Relaxed structures from a DFT study of N at the coincidence interface of Mo(110) with Ru(0001)

They can include metastable forms and reference structures, such as a clean host or a free molecule. Learned potentials proposed many of the starting structures, and made any amorphous part.

A periodic cell (Mo90NRu64), relaxed in r2SCAN with the first 31 atoms held:
155
Lattice="-5.4571 -7.7175 0 11.8238 -2.5725 0 -0.0549 -0.0776 21.9907" pbc="T T T"
Ru -0.762 -8.306 18.39
Ru -5.352 -7.652 18.4
Ru 6.519 -7.525 18.443
Ru 1.784 -7.045 18.424
Ru 4.373 -6.079 18.427
Ru -0.421 -5.485 18.424
Ru 6.842 -4.699 18.4
Ru 9.372 -3.754 18.443
Ru 4.514 -3.25 18.439
Ru -0.374 -2.723 18.427
Ru 2.247 -1.646 18.439
Ru 4.053 -8.742 18.524
Ru -2.884 -6.584 18.488
Ru 9.046 -6.485 18.524
Ru 7.026 -2.016 18.488
Ru 2.083 -4.283 18.559
Mo -3.232 -7.916 20.695
Mo 2.267 -7.928 20.73
Mo 4.991 -7.882 20.741
Mo 7.729 -7.918 20.704
Mo -0.415 -7.815 20.73
Mo 1.317 -5.367 20.724
Mo 6.768 -5.431 20.709
Mo -1.415 -5.324 20.73
Mo 4.039 -5.251 20.724
Mo 9.545 -5.314 20.741
Mo 0.518 -2.761 20.724
Mo 5.887 -2.788 20.695
Mo 11.262 -2.821 20.709
Mo 3.181 -2.73 20.727
Mo 8.598 -2.744 20.704
Mo 1.391 -9.118 0.945
Mo 6.842 -9.125 0.948
Mo -2.254 -6.541 0.942
Mo 5.033 -3.968 0.943
Mo 7.75 -3.98 0.948
Mo 1.39 -1.389 0.945
Mo 4.124 -1.386 0.943
Mo 4.115 -9.125 0.954
Mo 5.936 -6.551 0.959
Mo 0.484 -6.537 0.971
Mo 3.207 -6.538 0.956
Mo 8.658 -6.549 0.953
Mo -0.426 -3.97 0.956
Mo 2.302 -3.963 0.96
Mo 10.478 -3.975 0.956
Mo -3.164 -7.828 3.176
Mo -0.433 -7.825 3.166
Mo 2.3 -7.839 3.167
Mo 5.025 -7.832 3.176
Mo 7.748 -7.832 3.178
Mo -1.35 -5.254 3.175
Mo 1.382 -5.256 3.165
Mo 4.117 -5.253 3.163
Mo 6.844 -5.262 3.166
Mo 9.568 -5.258 3.178
Mo 0.465 -2.673 3.159
Mo 3.208 -2.676 3.162
Mo 5.941 -2.682 3.166
Mo 8.663 -2.689 3.169
Mo 11.386 -2.685 3.17
Mo 2.255 -3.94 5.345
Mo 1.391 -9.123 5.394
Mo 4.121 -9.12 5.408
Mo 6.836 -9.114 5.413
Mo 3.19 -6.552 5.371
Mo 5.932 -6.55 5.399
Mo -2.257 -6.544 5.399
Mo 0.473 -6.548 5.388
Mo 8.647 -6.544 5.412
Mo -0.436 -3.97 5.396
Mo 5.036 -3.961 5.371
Mo 7.749 -3.978 5.409
Mo 10.477 -3.979 5.4
Mo 1.379 -1.393 5.39
Mo 4.119 -1.395 5.394
Mo 3.966 -5.155 7.433
Mo -3.145 -7.85 7.624
Mo 7.781 -7.865 7.64
Mo -0.418 -7.836 7.604
Mo 2.303 -7.838 7.62
Mo -1.336 -5.266 7.619
Mo 1.367 -5.254 7.609
Mo 9.573 -5.272 7.603
Mo 0.485 -2.694 7.625
Mo 3.207 -2.659 7.615
Mo 5.942 -2.683 7.63
Mo 8.666 -2.694 7.626
Mo 11.388 -2.702 7.618
Mo 5.032 -7.807 7.673
Mo 6.827 -5.292 7.695
N 5.092 -5.914 8.892
Mo 0.47 -6.595 9.824
Mo 3.264 -6.487 9.846
Mo 10.409 -4.035 9.85
Mo 6.887 -9.319 9.859
Mo 1.435 -9.175 9.864
Mo 4.152 -9.117 9.877
Mo -2.268 -6.58 9.855
Mo 8.793 -6.546 9.868
Mo -0.334 -3.974 9.863
Mo 2.306 -3.99 9.887
Mo 5.027 -4.034 9.853
Mo 7.793 -3.983 9.858
Mo 1.429 -1.476 9.878
Mo 4.202 -1.331 9.854
Mo 6.237 -6.925 10.143
Ru 1.171 -5.601 12.034
Ru 0.825 -8.309 12.149
Ru -3.854 -7.863 12.141
Ru -1.278 -6.815 12.148
Ru -3.655 -5.22 12.06
Ru 3.662 -4.58 12.132
Ru 6.172 -3.366 12.078
Ru 1.284 -2.911 12.138
Ru 8.634 -2.354 12.05
Ru 5.661 -8.881 12.176
Ru 3.382 -7.349 12.152
Ru 8.389 -5.014 12.156
Ru -1.227 -4.074 12.162
Ru 3.75 -1.92 12.16
Ru -0.79 -1.273 12.188
Ru 5.835 -5.978 12.256
Ru -0.727 -8.272 14.231
Ru 1.8 -7.073 14.232
Ru -0.441 -5.48 14.231
Ru 9.345 -3.725 14.247
Ru 7.049 -2.067 14.247
Ru 4.071 -8.745 14.289
Ru -5.431 -7.69 14.276
Ru 6.576 -7.555 14.26
Ru -2.922 -6.596 14.259
Ru 9.049 -6.479 14.284
Ru 4.273 -6.009 14.277
Ru 6.853 -4.788 14.267
Ru 2.053 -4.337 14.269
Ru 4.553 -3.275 14.253
Ru -0.27 -2.768 14.257
Ru 2.216 -1.634 14.267
Ru 5.649 -8.839 16.347
Ru 0.871 -8.362 16.331
Ru -3.822 -7.886 16.316
Ru 8.147 -7.757 16.33
Ru -1.35 -6.785 16.332
Ru 5.915 -6.088 16.341
Ru 1.146 -5.613 16.296
Ru 8.429 -5.019 16.349
Ru 3.626 -4.557 16.341
Ru 6.121 -3.337 16.303
Ru 1.309 -2.927 16.339
Ru 8.615 -2.304 16.325
Ru 3.813 -1.844 16.312
Ru -0.897 -1.273 16.343
Ru 3.367 -7.295 16.358
Ru -1.175 -4.073 16.35

A periodic cell (Mo90NRu64), relaxed in r2SCAN with the first 31 atoms held:
155
Lattice="-5.4571 -7.7175 0 11.8238 -2.5725 0 -0.0549 -0.0776 21.9907" pbc="T T T"
Ru -0.762 -8.306 18.39
Ru -5.352 -7.652 18.4
Ru 6.519 -7.525 18.443
Ru 1.784 -7.045 18.424
Ru 4.373 -6.079 18.427
Ru -0.421 -5.485 18.424
Ru 6.842 -4.699 18.4
Ru 9.372 -3.754 18.443
Ru 4.514 -3.25 18.439
Ru -0.374 -2.723 18.427
Ru 2.247 -1.646 18.439
Ru 4.053 -8.742 18.524
Ru -2.884 -6.584 18.488
Ru 9.046 -6.485 18.524
Ru 7.026 -2.016 18.488
Ru 2.083 -4.283 18.559
Mo -3.232 -7.916 20.695
Mo 2.267 -7.928 20.73
Mo 4.991 -7.882 20.741
Mo 7.729 -7.918 20.704
Mo -0.415 -7.815 20.73
Mo 1.317 -5.367 20.724
Mo 6.768 -5.431 20.709
Mo -1.415 -5.324 20.73
Mo 4.039 -5.251 20.724
Mo 9.545 -5.314 20.741
Mo 0.518 -2.761 20.724
Mo 5.887 -2.788 20.695
Mo 11.262 -2.821 20.709
Mo 3.181 -2.73 20.727
Mo 8.598 -2.744 20.704
Mo 1.394 -9.13 0.941
Mo 4.117 -9.135 0.949
Mo 6.845 -9.138 0.945
Mo -2.25 -6.553 0.94
Mo 8.661 -6.559 0.948
Mo 5.036 -3.979 0.943
Mo 7.751 -3.99 0.944
Mo 1.394 -1.404 0.945
Mo 4.128 -1.4 0.944
Mo 5.937 -6.561 0.957
Mo 0.49 -6.548 0.971
Mo 3.209 -6.548 0.956
Mo -0.419 -3.981 0.955
Mo 2.307 -3.975 0.962
Mo 10.482 -3.987 0.955
Mo -3.156 -7.854 3.171
Mo 2.304 -7.854 3.168
Mo 5.026 -7.851 3.169
Mo 7.752 -7.855 3.167
Mo -0.426 -7.85 3.164
Mo -1.342 -5.279 3.165
Mo 1.394 -5.279 3.174
Mo 4.123 -5.276 3.171
Mo 6.844 -5.281 3.162
Mo 9.576 -5.281 3.168
Mo 0.484 -2.702 3.168
Mo 3.215 -2.703 3.168
Mo 5.937 -2.705 3.171
Mo 8.664 -2.709 3.167
Mo 11.391 -2.708 3.16
Mo 1.388 -9.146 5.387
Mo 4.119 -9.147 5.388
Mo 6.844 -9.149 5.389
Mo -2.252 -6.578 5.382
Mo 0.485 -6.578 5.385
Mo 3.216 -6.574 5.395
Mo 5.936 -6.577 5.396
Mo 8.66 -6.575 5.383
Mo -0.424 -4.006 5.386
Mo 2.306 -4 5.394
Mo 5.031 -4.002 5.394
Mo 7.75 -4.001 5.39
Mo 10.482 -4.005 5.389
Mo 1.391 -1.426 5.385
Mo 4.122 -1.428 5.4
Mo -3.163 -7.881 7.624
Mo -0.425 -7.871 7.596
Mo 2.309 -7.868 7.617
Mo 5.024 -7.87 7.614
Mo 7.756 -7.879 7.609
Mo -1.346 -5.317 7.579
Mo 1.415 -5.307 7.596
Mo 4.127 -5.293 7.624
Mo 6.846 -5.3 7.617
Mo 9.564 -5.308 7.58
Mo 0.49 -2.734 7.593
Mo 3.217 -2.72 7.626
Mo 5.939 -2.722 7.629
Mo 8.65 -2.712 7.597
Mo 11.381 -2.73 7.615
Mo -0.393 -4.09 9.715
Mo 10.391 -4.017 9.74
Mo 6.845 -9.19 9.838
Mo -2.31 -6.588 9.848
Mo 0.464 -6.637 9.812
Mo 8.685 -6.576 9.831
Mo 2.333 -4.038 9.845
Mo 7.758 -4.009 9.827
Mo 4.177 -1.352 9.843
Mo 1.416 -9.208 9.856
Mo 4.13 -9.107 9.865
Mo 5.962 -6.673 9.851
Mo 3.216 -6.522 9.866
Mo 5.018 -4.031 9.873
Mo 1.39 -1.478 9.853
N -0.283 -2.597 11.101
Ru 8.078 -7.744 12.017
Ru 1.166 -5.634 12.036
Ru 5.662 -8.823 12.144
Ru 0.816 -8.284 12.14
Ru -3.85 -7.816 12.099
Ru -1.293 -6.793 12.132
Ru 3.617 -4.562 12.131
Ru 6.166 -3.351 12.091
Ru 8.618 -2.349 12.052
Ru 3.377 -7.331 12.179
Ru 5.845 -5.987 12.186
Ru 8.367 -4.984 12.163
Ru -1.253 -4.067 12.189
Ru 1.366 -2.907 12.172
Ru 3.759 -1.888 12.169
Ru 10.885 -3.725 12.272
Ru -0.732 -8.248 14.23
Ru 6.562 -7.525 14.249
Ru 1.791 -7.062 14.24
Ru -0.452 -5.457 14.223
Ru 7.035 -2.053 14.247
Ru 6.39 -10.221 14.26
Ru 4.067 -8.73 14.293
Ru -2.939 -6.575 14.253
Ru 9.04 -6.47 14.27
Ru 4.288 -5.982 14.258
Ru 6.828 -4.784 14.259
Ru 2.053 -4.337 14.275
Ru 9.305 -3.699 14.273
Ru 4.543 -3.261 14.256
Ru -0.271 -2.743 14.298
Ru 2.218 -1.615 14.257
Ru 5.649 -8.828 16.341
Ru 0.869 -8.354 16.331
Ru -3.825 -7.874 16.32
Ru 8.142 -7.745 16.322
Ru -1.356 -6.771 16.326
Ru 5.911 -6.081 16.34
Ru 1.138 -5.606 16.309
Ru 3.624 -4.552 16.34
Ru 10.922 -3.823 16.347
Ru 6.116 -3.333 16.302
Ru 1.315 -2.915 16.343
Ru 8.606 -2.289 16.33
Ru 3.811 -1.833 16.309
Ru 3.368 -7.279 16.352
Ru 8.417 -5.016 16.355
Ru -1.184 -4.068 16.354

A periodic cell (Mo90NRu64), relaxed in r2SCAN with the first 31 atoms held:
155
Lattice="-5.4571 -7.7175 0 11.8238 -2.5725 0 -0.0549 -0.0776 21.9907" pbc="T T T"
Ru -0.762 -8.306 18.39
Ru -5.352 -7.652 18.4
Ru 6.519 -7.525 18.443
Ru 1.784 -7.045 18.424
Ru 4.373 -6.079 18.427
Ru -0.421 -5.485 18.424
Ru 6.842 -4.699 18.4
Ru 9.372 -3.754 18.443
Ru 4.514 -3.25 18.439
Ru -0.374 -2.723 18.427
Ru 2.247 -1.646 18.439
Ru 4.053 -8.742 18.524
Ru -2.884 -6.584 18.488
Ru 9.046 -6.485 18.524
Ru 7.026 -2.016 18.488
Ru 2.083 -4.283 18.559
Mo -3.232 -7.916 20.695
Mo 2.267 -7.928 20.73
Mo 4.991 -7.882 20.741
Mo 7.729 -7.918 20.704
Mo -0.415 -7.815 20.73
Mo 1.317 -5.367 20.724
Mo 6.768 -5.431 20.709
Mo -1.415 -5.324 20.73
Mo 4.039 -5.251 20.724
Mo 9.545 -5.314 20.741
Mo 0.518 -2.761 20.724
Mo 5.887 -2.788 20.695
Mo 11.262 -2.821 20.709
Mo 3.181 -2.73 20.727
Mo 8.598 -2.744 20.704
Mo 1.389 -9.106 0.943
Mo 4.113 -9.111 0.948
Mo 6.841 -9.114 0.943
Mo -2.254 -6.531 0.941
Mo 5.029 -3.955 0.943
Mo 7.747 -3.967 0.944
Mo 1.389 -1.379 0.944
Mo 4.122 -1.374 0.942
Mo 0.482 -6.524 0.97
Mo 3.203 -6.524 0.956
Mo 5.932 -6.537 0.955
Mo 8.657 -6.537 0.951
Mo -0.425 -3.959 0.955
Mo 2.3 -3.951 0.962
Mo 10.477 -3.962 0.957
Mo -3.165 -7.808 3.172
Mo -0.437 -7.803 3.167
Mo 2.29 -7.806 3.166
Mo 5.018 -7.809 3.166
Mo 7.748 -7.811 3.164
Mo -1.348 -5.233 3.17
Mo 1.379 -5.231 3.173
Mo 4.111 -5.229 3.167
Mo 6.837 -5.235 3.157
Mo 9.571 -5.238 3.169
Mo 0.474 -2.658 3.169
Mo 3.202 -2.656 3.167
Mo 5.925 -2.657 3.166
Mo 8.654 -2.664 3.166
Mo 11.384 -2.667 3.161
Mo 1.372 -9.081 5.387
Mo 4.103 -9.084 5.378
Mo 6.837 -9.086 5.389
Mo -2.261 -6.511 5.393
Mo 0.464 -6.507 5.393
Mo 3.186 -6.502 5.385
Mo 5.922 -6.51 5.379
Mo 8.656 -6.51 5.385
Mo -0.44 -3.934 5.402
Mo 2.277 -3.925 5.39
Mo 5.012 -3.932 5.385
Mo 7.743 -3.933 5.379
Mo 10.472 -3.941 5.391
Mo 1.375 -1.363 5.395
Mo 4.104 -1.36 5.403
Mo -3.173 -7.791 7.63
Mo -0.444 -7.784 7.602
Mo 2.28 -7.781 7.605
Mo 4.992 -7.789 7.563
Mo 7.75 -7.794 7.597
Mo -1.355 -5.214 7.62
Mo 1.373 -5.206 7.62
Mo 4.065 -5.183 7.58
Mo 6.831 -5.203 7.578
Mo 9.561 -5.217 7.612
Mo 0.465 -2.64 7.63
Mo 3.193 -2.631 7.631
Mo 5.916 -2.637 7.623
Mo 8.645 -2.639 7.601
Mo 11.376 -2.647 7.611
Mo 5.864 -6.469 9.604
Mo 6.828 -9.082 9.793
Mo 4.081 -9.04 9.809
Mo -2.3 -6.503 9.841
Mo 0.436 -6.538 9.823
Mo 3.191 -6.443 9.848
Mo 8.719 -6.448 9.842
Mo 7.721 -3.933 9.828
Mo 10.372 -3.901 9.847
Mo 1.398 -9.121 9.853
Mo -0.4 -3.89 9.87
Mo 2.282 -3.936 9.879
Mo 4.983 -3.925 9.874
Mo 1.346 -1.395 9.869
Mo 4.155 -1.254 9.852
N 6.583 -7.55 11.186
Ru 1.175 -5.611 12.043
Ru 8.645 -2.359 12.006
Ru -3.837 -7.914 12.118
Ru -1.281 -6.834 12.141
Ru -3.554 -5.237 12.134
Ru 8.424 -5.001 12.143
Ru 3.651 -4.601 12.128
Ru 6.195 -3.382 12.101
Ru 1.312 -2.915 12.14
Ru 5.613 -8.966 12.202
Ru 0.832 -8.328 12.153
Ru 3.365 -7.358 12.159
Ru 5.855 -6.009 12.209
Ru -1.222 -4.117 12.169
Ru 3.771 -1.941 12.153
Ru -0.777 -1.344 12.18
Ru -0.72 -8.282 14.235
Ru 1.807 -7.081 14.236
Ru 4.302 -6.013 14.248
Ru -0.431 -5.507 14.241
Ru 6.843 -4.809 14.239
Ru 7.057 -2.083 14.243
Ru 4.065 -8.755 14.284
Ru -5.423 -7.723 14.262
Ru 6.579 -7.57 14.289
Ru -2.91 -6.622 14.269
Ru 2.057 -4.346 14.269
Ru -2.763 -3.906 14.287
Ru 9.352 -3.732 14.253
Ru 4.557 -3.29 14.254
Ru -0.256 -2.796 14.263
Ru 2.234 -1.645 14.266
Ru 5.648 -8.855 16.346
Ru 0.879 -8.369 16.332
Ru -3.821 -7.898 16.327
Ru -1.346 -6.796 16.335
Ru 5.919 -6.088 16.341
Ru 1.154 -5.621 16.299
Ru -3.665 -5.192 16.328
Ru 3.635 -4.57 16.335
Ru 6.127 -3.352 16.298
Ru 1.316 -2.932 16.343
Ru 8.622 -2.311 16.323
Ru 3.821 -1.854 16.312
Ru -0.895 -1.285 16.339
Ru 3.373 -7.296 16.358
Ru 8.426 -5.02 16.353
Ru -1.17 -4.081 16.351

A periodic cell (Mo90NRu64), relaxed in r2SCAN with the first 31 atoms held:
155
Lattice="-5.4571 -7.7175 0 11.8238 -2.5725 0 -0.0549 -0.0776 21.9907" pbc="T T T"
Ru -0.762 -8.306 18.39
Ru -5.352 -7.652 18.4
Ru 6.519 -7.525 18.443
Ru 1.784 -7.045 18.424
Ru 4.373 -6.079 18.427
Ru -0.421 -5.485 18.424
Ru 6.842 -4.699 18.4
Ru 9.372 -3.754 18.443
Ru 4.514 -3.25 18.439
Ru -0.374 -2.723 18.427
Ru 2.247 -1.646 18.439
Ru 4.053 -8.742 18.524
Ru -2.884 -6.584 18.488
Ru 9.046 -6.485 18.524
Ru 7.026 -2.016 18.488
Ru 2.083 -4.283 18.559
Mo -3.232 -7.916 20.695
Mo 2.267 -7.928 20.73
Mo 4.991 -7.882 20.741
Mo 7.729 -7.918 20.704
Mo -0.415 -7.815 20.73
Mo 1.317 -5.367 20.724
Mo 6.768 -5.431 20.709
Mo -1.415 -5.324 20.73
Mo 4.039 -5.251 20.724
Mo 9.545 -5.314 20.741
Mo 0.518 -2.761 20.724
Mo 5.887 -2.788 20.695
Mo 11.262 -2.821 20.709
Mo 3.181 -2.73 20.727
Mo 8.598 -2.744 20.704
Mo 1.398 -9.116 0.945
Mo 6.852 -9.126 0.943
Mo -2.242 -6.543 0.941
Mo 8.67 -6.548 0.947
Mo 5.04 -3.965 0.946
Mo 7.756 -3.976 0.943
Mo 1.402 -1.391 0.946
Mo 4.135 -1.387 0.947
Mo 4.123 -9.122 0.952
Mo 0.497 -6.536 0.971
Mo 3.213 -6.534 0.96
Mo 5.942 -6.548 0.955
Mo -0.41 -3.969 0.955
Mo 2.313 -3.961 0.964
Mo 10.491 -3.974 0.955
Mo -3.14 -7.83 3.174
Mo -0.413 -7.826 3.175
Mo 2.311 -7.824 3.17
Mo 5.031 -7.828 3.166
Mo 7.768 -7.835 3.159
Mo -1.315 -5.26 3.156
Mo 1.406 -5.252 3.18
Mo 6.857 -5.258 3.153
Mo 9.593 -5.255 3.159
Mo 4.13 -5.248 3.172
Mo 0.5 -2.679 3.176
Mo 3.226 -2.678 3.179
Mo 5.945 -2.677 3.175
Mo 8.672 -2.675 3.163
Mo 11.405 -2.685 3.16
Mo 8.721 -6.563 5.332
Mo 1.394 -9.107 5.411
Mo 4.127 -9.103 5.387
Mo 6.86 -9.115 5.383
Mo 5.94 -6.552 5.366
Mo -2.229 -6.543 5.389
Mo 0.495 -6.534 5.399
Mo 3.216 -6.529 5.407
Mo -0.403 -3.961 5.394
Mo 2.327 -3.962 5.42
Mo 5.044 -3.964 5.396
Mo 7.782 -3.952 5.363
Mo 10.5 -3.961 5.388
Mo 1.405 -1.389 5.399
Mo 4.137 -1.395 5.419
Mo 7.015 -5.351 7.428
Mo -3.158 -7.812 7.627
Mo -0.422 -7.81 7.61
Mo 2.314 -7.804 7.626
Mo 5.033 -7.819 7.598
Mo 7.783 -7.844 7.601
Mo -1.329 -5.235 7.61
Mo 1.402 -5.232 7.619
Mo 9.619 -5.247 7.594
Mo 0.483 -2.657 7.625
Mo 8.675 -2.659 7.608
Mo 11.389 -2.665 7.619
Mo 4.155 -5.221 7.701
Mo 5.932 -2.683 7.674
Mo 3.193 -2.638 7.652
N 5.887 -4.626 8.877
Mo 6.838 -9.091 9.83
Mo 5.946 -6.559 9.839
Mo 0.442 -6.544 9.821
Mo 8.712 -6.496 9.849
Mo 7.685 -3.953 9.806
Mo 1.423 -9.103 9.869
Mo 4.131 -9.026 9.856
Mo -2.32 -6.474 9.864
Mo 3.169 -6.456 9.888
Mo -0.406 -3.914 9.865
Mo 2.193 -3.937 9.874
Mo 10.367 -3.939 9.856
Mo 1.341 -1.384 9.88
Mo 4.127 -1.205 9.872
Mo 4.752 -3.702 10.182
Ru 8.071 -7.75 12.034
Ru 8.636 -2.369 12.002
Ru 5.665 -8.859 12.147
Ru 0.8 -8.316 12.149
Ru -3.88 -7.833 12.097
Ru -1.302 -6.829 12.144
Ru 1.137 -5.593 12.054
Ru 8.371 -4.995 12.128
Ru 1.267 -2.914 12.139
Ru 3.381 -7.347 12.173
Ru 5.844 -6.048 12.2
Ru 3.559 -4.613 12.199
Ru -1.243 -4.092 12.174
Ru 6.235 -3.372 12.154
Ru 3.758 -1.879 12.208
Ru -0.803 -1.31 12.189
Ru 1.791 -7.076 14.236
Ru -2.947 -6.583 14.244
Ru -0.458 -5.491 14.238
Ru 9.331 -3.724 14.239
Ru 6.374 -10.266 14.252
Ru 4.065 -8.746 14.288
Ru -0.737 -8.264 14.251
Ru 6.559 -7.55 14.252
Ru 9.032 -6.468 14.279
Ru 4.292 -6.008 14.272
Ru 6.834 -4.811 14.263
Ru 2.017 -4.325 14.288
Ru 4.539 -3.281 14.269
Ru -0.277 -2.776 14.267
Ru 7.046 -2.061 14.251
Ru 2.193 -1.621 14.259
Ru 5.646 -8.843 16.343
Ru 0.868 -8.362 16.338
Ru -3.837 -7.877 16.303
Ru 8.138 -7.754 16.322
Ru -1.367 -6.784 16.331
Ru 1.137 -5.616 16.302
Ru 8.422 -5.015 16.341
Ru 3.615 -4.564 16.345
Ru 10.918 -3.844 16.341
Ru 6.12 -3.343 16.306
Ru 8.614 -2.305 16.322
Ru 3.802 -1.841 16.312
Ru 3.365 -7.293 16.352
Ru 5.912 -6.092 16.351
Ru -1.186 -4.074 16.352
Ru 1.301 -2.919 16.351

A periodic cell (Mo90NRu64), relaxed in r2SCAN with the first 31 atoms held:
155
Lattice="-5.4571 -7.7175 0 11.8238 -2.5725 0 -0.0549 -0.0776 21.9907" pbc="T T T"
Ru -0.762 -8.306 18.39
Ru -5.352 -7.652 18.4
Ru 6.519 -7.525 18.443
Ru 1.784 -7.045 18.424
Ru 4.373 -6.079 18.427
Ru -0.421 -5.485 18.424
Ru 6.842 -4.699 18.4
Ru 9.372 -3.754 18.443
Ru 4.514 -3.25 18.439
Ru -0.374 -2.723 18.427
Ru 2.247 -1.646 18.439
Ru 4.053 -8.742 18.524
Ru -2.884 -6.584 18.488
Ru 9.046 -6.485 18.524
Ru 7.026 -2.016 18.488
Ru 2.083 -4.283 18.559
Mo -3.232 -7.916 20.695
Mo 2.267 -7.928 20.73
Mo 4.991 -7.882 20.741
Mo 7.729 -7.918 20.704
Mo -0.415 -7.815 20.73
Mo 1.317 -5.367 20.724
Mo 6.768 -5.431 20.709
Mo -1.415 -5.324 20.73
Mo 4.039 -5.251 20.724
Mo 9.545 -5.314 20.741
Mo 0.518 -2.761 20.724
Mo 5.887 -2.788 20.695
Mo 11.262 -2.821 20.709
Mo 3.181 -2.73 20.727
Mo 8.598 -2.744 20.704
Mo 1.398 -9.109 0.942
Mo 6.848 -9.117 0.944
Mo -2.246 -6.533 0.941
Mo 5.038 -3.958 0.943
Mo 7.755 -3.97 0.945
Mo 1.397 -1.382 0.947
Mo 4.132 -1.378 0.944
Mo 4.12 -9.114 0.951
Mo 0.492 -6.527 0.972
Mo 3.212 -6.527 0.957
Mo 5.942 -6.541 0.956
Mo 8.666 -6.54 0.95
Mo -0.416 -3.961 0.955
Mo 2.309 -3.954 0.963
Mo 10.485 -3.966 0.956
Mo -3.149 -7.813 3.17
Mo -0.421 -7.808 3.165
Mo 2.309 -7.813 3.167
Mo 5.036 -7.815 3.17
Mo 7.762 -7.816 3.166
Mo -1.334 -5.237 3.169
Mo 1.398 -5.235 3.171
Mo 4.13 -5.236 3.171
Mo 6.852 -5.242 3.161
Mo 9.584 -5.242 3.171
Mo 0.489 -2.661 3.171
Mo 3.219 -2.662 3.17
Mo 5.944 -2.665 3.171
Mo 8.672 -2.671 3.167
Mo 11.4 -2.671 3.164
Mo 1.399 -9.093 5.385
Mo 4.131 -9.091 5.386
Mo 6.861 -9.096 5.39
Mo -2.243 -6.516 5.387
Mo 0.491 -6.512 5.386
Mo 3.222 -6.51 5.385
Mo 5.95 -6.52 5.391
Mo 8.67 -6.514 5.384
Mo -0.417 -3.939 5.394
Mo 2.311 -3.935 5.396
Mo 5.039 -3.943 5.392
Mo 7.765 -3.945 5.391
Mo 10.494 -3.948 5.397
Mo 1.4 -1.371 5.396
Mo 4.128 -1.368 5.398
Mo -3.147 -7.799 7.629
Mo -0.422 -7.792 7.578
Mo 2.33 -7.795 7.586
Mo 5.048 -7.804 7.592
Mo 7.771 -7.803 7.612
Mo -1.346 -5.204 7.592
Mo 1.409 -5.208 7.604
Mo 4.149 -5.212 7.601
Mo 6.861 -5.233 7.618
Mo 9.582 -5.228 7.608
Mo 8.673 -2.652 7.607
Mo 11.401 -2.66 7.618
Mo 0.493 -2.647 7.63
Mo 3.231 -2.641 7.634
Mo 5.957 -2.648 7.627
Mo 0.403 -6.476 9.718
Mo 1.446 -9.105 9.819
Mo 4.177 -9.069 9.847
Mo 6.862 -9.104 9.829
Mo 5.964 -6.596 9.844
Mo -2.286 -6.499 9.846
Mo 3.259 -6.467 9.761
Mo 7.748 -3.933 9.828
Mo 10.399 -3.942 9.845
Mo 4.204 -1.268 9.836
Mo 8.715 -6.494 9.856
Mo 5.026 -3.95 9.873
Mo -0.37 -3.904 9.854
Mo 2.331 -3.93 9.865
Mo 1.402 -1.393 9.882
N 1.792 -7.196 11.075
Ru 8.11 -7.792 12.028
Ru 8.635 -2.387 12.014
Ru -3.888 -7.841 12.103
Ru 1.081 -5.551 12.104
Ru 8.383 -5.006 12.144
Ru 3.657 -4.602 12.125
Ru 6.183 -3.382 12.095
Ru 1.272 -2.946 12.128
Ru 3.746 -1.937 12.129
Ru 5.68 -8.889 12.157
Ru 0.792 -8.466 12.236
Ru 3.482 -7.344 12.202
Ru -1.351 -6.822 12.168
Ru 5.854 -6.042 12.195
Ru -1.24 -4.11 12.156
Ru -0.804 -1.32 12.193
Ru -0.761 -8.281 14.24
Ru -0.452 -5.493 14.235
Ru 9.337 -3.729 14.249
Ru 2.213 -1.64 14.245
Ru 4.081 -8.757 14.289
Ru -5.443 -7.707 14.257
Ru 6.57 -7.56 14.252
Ru 1.8 -7.08 14.271
Ru -2.946 -6.595 14.255
Ru 9.04 -6.476 14.28
Ru 4.303 -6.01 14.269
Ru 6.837 -4.814 14.255
Ru 2.042 -4.343 14.258
Ru 4.536 -3.284 14.254
Ru -0.274 -2.786 14.264
Ru 7.051 -2.098 14.258
Ru 5.652 -8.848 16.344
Ru 0.863 -8.375 16.333
Ru -3.831 -7.89 16.304
Ru 8.141 -7.76 16.325
Ru -1.364 -6.789 16.348
Ru 5.916 -6.098 16.341
Ru 1.139 -5.611 16.302
Ru 8.424 -5.021 16.343
Ru 3.623 -4.565 16.349
Ru -1.182 -4.078 16.347
Ru 6.113 -3.351 16.305
Ru 1.307 -2.929 16.335
Ru 8.618 -2.314 16.338
Ru 3.805 -1.852 16.309
Ru -0.901 -1.28 16.343
Ru 3.377 -7.298 16.354
